Relaxed point defects in Al2Te2Se (Cmc21)

Each is one defect in a periodic cell, named by the atoms that it adds and removes. Nearby atoms may have rearranged, and its site needn't be the most stable one. Unless it was free, the lattice is the bulk crystal's, which may come from another functional.

Zn in place of one Al atom (Al23Se12Te24Zn, charge +1), relaxed in r2SCAN+rVV10:
60
Lattice="-12.3814 0 0 -6.1907 -10.7512 0 0 0 13.4441" pbc="T T T"
Al -16.489 -8.453 0.002
Al -8.346 -8.44 0.005
Zn -12.419 -8.306 0.023
Al -12.403 -1.507 0.197
Se -7.428 -1.405 2.313
Se -4.957 -1.378 2.314
Te -6.158 -5.085 2.389
Te -14.452 -4.744 2.382
Te -10.256 -4.719 2.393
Se -12.46 -1.212 2.538
Te -16.424 -8.608 2.641
Te -8.32 -8.612 2.648
Te -12.37 -8.377 2.642
Al -8.078 -3.589 3.333
Al -4.233 -3.567 3.312
Al -12.368 -3.376 3.341
Al -6.175 -7.415 3.679
Al -14.447 -7.13 3.651
Al -10.297 -7.123 3.653
Te -16.487 -10.652 5.728
Te -12.376 -10.553 5.731
Te -8.264 -10.635 5.763
Te -4.132 -3.658 5.936
Se -6.213 -7.173 5.971
Se -14.537 -7.044 5.965
Se -10.309 -7.042 5.972
Te -12.355 -3.727 5.964
Te -8.183 -3.669 5.952
Al -14.462 -9.238 6.833
Al -10.302 -2.27 6.784
Al -2.028 -2.265 6.788
Al -6.163 -2.175 6.776
Al -6.178 -9.35 6.871
Al -10.304 -9.233 6.853
Te -8.257 -5.936 9.069
Te -4.168 -5.924 9.069
Se -6.14 -9.559 9.21
Se -14.435 -9.482 9.163
Se -10.283 -9.481 9.185
Te -12.402 -5.896 9.152
Te -10.328 -2.179 9.415
Te -6.214 -2.162 9.388
Te -2.097 -2.172 9.416
Al -6.207 -7.369 9.948
Al -14.482 -7.319 9.99
Al -10.323 -7.316 10.007
Al -8.256 -3.61 10.299
Al -4.164 -3.6 10.304
Al -12.406 -3.564 10.385
Te -12.393 -10.672 12.28
Te -6.225 -7.131 12.601
Te -14.523 -6.988 12.6
Te -10.323 -6.974 12.615
Se -8.152 -3.686 12.63
Se -4.137 -3.667 12.636
Te -10.287 -0.188 12.625
Te -2.107 -0.159 12.588
Se -12.349 -3.661 12.714
Al -8.045 -1.458 13.277
Al -4.332 -1.439 13.27

Zn in place of one Al atom (Al63Se32Te64Zn, charge -1), relaxed in r2SCAN+rVV10:
160
Lattice="8.2543 0 -13.4441 -8.2543 0 -13.4441 0 21.5024 0" pbc="T T T"
Zn -0.004 13.038 -26.878
Al 0.001 20.045 -26.772
Te 0.002 5.876 -24.483
Se 0.001 20.236 -24.428
Te 0 12.907 -24.243
Al 0.004 18.058 -23.653
Al 0.001 3.533 -23.254
Al 2.02 14.254 -23.251
Al -2.017 14.255 -23.249
Te 0.003 10.87 -21.15
Te -2.063 0.109 -21.141
Te 2.06 0.109 -21.139
Te -2.059 7.044 -20.985
Te 2.067 7.042 -20.985
Te 0.005 17.791 -20.99
Se 0.001 3.629 -20.936
Se -2.099 14.385 -20.928
Se 2.101 14.385 -20.93
Al -4.124 8.476 -20.155
Al 4.129 8.475 -20.155
Al 0.003 8.477 -20.147
Al -2.059 19.21 -20.143
Al 2.067 19.209 -20.142
Al -4.127 1.447 -20.045
Al -0.001 1.448 -20.043
Al 4.127 1.447 -20.046
Al -2.059 12.206 -20.044
Al 2.065 12.207 -20.043
Te -2.069 4.871 -17.761
Te 2.063 4.87 -17.761
Te -4.128 15.616 -17.773
Te -0.002 15.616 -17.764
Te 4.123 15.616 -17.771
Se -4.129 1.263 -17.7
Se -0.002 1.263 -17.698
Se 4.128 1.262 -17.7
Se -2.053 12.009 -17.701
Se 2.06 12.009 -17.701
Te -4.13 8.594 -17.522
Te -0.002 8.589 -17.514
Te 4.13 8.594 -17.522
Te -2.066 19.343 -17.512
Te 2.064 19.342 -17.512
Al -4.136 3.435 -16.921
Al -0.005 3.436 -16.922
Al 4.126 3.435 -16.921
Al -2.072 14.182 -16.919
Al 2.063 14.182 -16.919
Al -6.198 7.22 -16.529
Al -2.07 7.22 -16.529
Al 2.068 7.22 -16.53
Al 6.195 7.218 -16.531
Al -4.126 17.948 -16.533
Al 4.124 17.948 -16.533
Al -0.002 17.958 -16.536
Te -4.144 10.626 -14.41
Te -0.003 10.618 -14.417
Te 4.14 10.626 -14.413
Te -6.189 21.385 -14.43
Te -2.06 21.387 -14.429
Te 2.064 21.386 -14.429
Te 6.192 21.384 -14.43
Te -4.131 3.706 -14.265
Te -0.003 3.711 -14.267
Te 4.124 3.707 -14.264
Te -2.066 14.449 -14.269
Te -6.195 14.473 -14.265
Te 2.058 14.45 -14.269
Te 6.186 14.472 -14.265
Se -6.159 7.095 -14.22
Se -2.061 7.112 -14.215
Se 2.054 7.112 -14.215
Se 6.154 7.096 -14.222
Se -4.125 17.869 -14.214
Se -0.001 17.869 -14.217
Se 4.123 17.868 -14.214
Al -4.167 13.05 -13.457
Al 4.159 13.05 -13.457
Al -6.196 2.279 -13.429
Al -2.065 2.281 -13.429
Al 2.061 2.28 -13.429
Al 6.19 2.278 -13.429
Al -0.003 13.027 -13.445
Al -6.245 9.294 -13.342
Al -2.084 9.3 -13.325
Al 2.078 9.301 -13.326
Al 6.24 9.295 -13.343
Al -4.126 20.047 -13.329
Al 0 20.047 -13.326
Al 4.127 20.046 -13.329
Te -4.127 5.876 -11.041
Te 0.001 5.879 -11.04
Te 4.129 5.876 -11.04
Se -6.19 9.478 -10.986
Se -2.064 9.483 -10.977
Se 2.061 9.483 -10.977
Se 6.187 9.477 -10.987
Te -6.192 16.617 -11.037
Te -2.063 16.632 -11.047
Te 2.069 16.633 -11.047
Te 6.196 16.618 -11.038
Se -4.123 20.236 -10.986
Se 0.002 20.235 -10.981
Se 4.126 20.236 -10.986
Te -6.191 2.151 -10.795
Te -2.062 2.151 -10.797
Te 2.061 2.151 -10.796
Te 6.192 2.151 -10.796
Te -4.139 12.921 -10.816
Te 0.001 12.913 -10.809
Te 4.141 12.921 -10.816
Al -6.188 7.32 -10.198
Al -2.063 7.317 -10.197
Al 2.069 7.317 -10.196
Al 6.195 7.32 -10.198
Al -4.133 18.06 -10.208
Al 0.005 18.061 -10.2
Al 4.142 18.06 -10.207
Al -4.126 3.532 -9.813
Al 0 3.534 -9.812
Al 4.127 3.531 -9.813
Al -2.075 14.276 -9.826
Al 2.077 14.276 -9.826
Te -2.063 0.11 -7.697
Te 2.061 0.11 -7.696
Te -4.126 10.871 -7.708
Te 0.001 10.873 -7.705
Te 4.13 10.871 -7.709
Se -4.125 3.628 -7.496
Se 0.001 3.628 -7.495
Se 4.127 3.627 -7.496
Te -2.06 7.041 -7.543
Te 2.067 7.04 -7.542
Se -2.049 14.386 -7.509
Se 2.052 14.385 -7.509
Te -4.123 17.792 -7.549
Te 0.004 17.792 -7.542
Te 4.132 17.793 -7.548
Al 0.003 8.473 -6.706
Al -2.062 19.211 -6.697
Al 2.069 19.211 -6.696
Al 0 1.448 -6.599
Al -2.064 12.212 -6.601
Al 2.068 12.211 -6.6
Se -0.001 1.261 -4.255
Te -2.066 4.87 -4.328
Te 2.058 4.871 -4.324
Se -2.071 12.018 -4.264
Se 2.072 12.02 -4.263
Te -0.005 15.598 -4.307
Te -0.002 8.603 -4.074
Te -2.064 19.334 -4.067
Te 2.063 19.334 -4.066
Al -0.006 3.435 -3.48
Al -2.08 14.177 -3.429
Al 2.069 14.179 -3.428
Al -0.001 17.939 -3.089
Te -0.001 10.627 -0.976
Te -0.004 3.711 -0.824
Se -0.001 17.866 -0.77
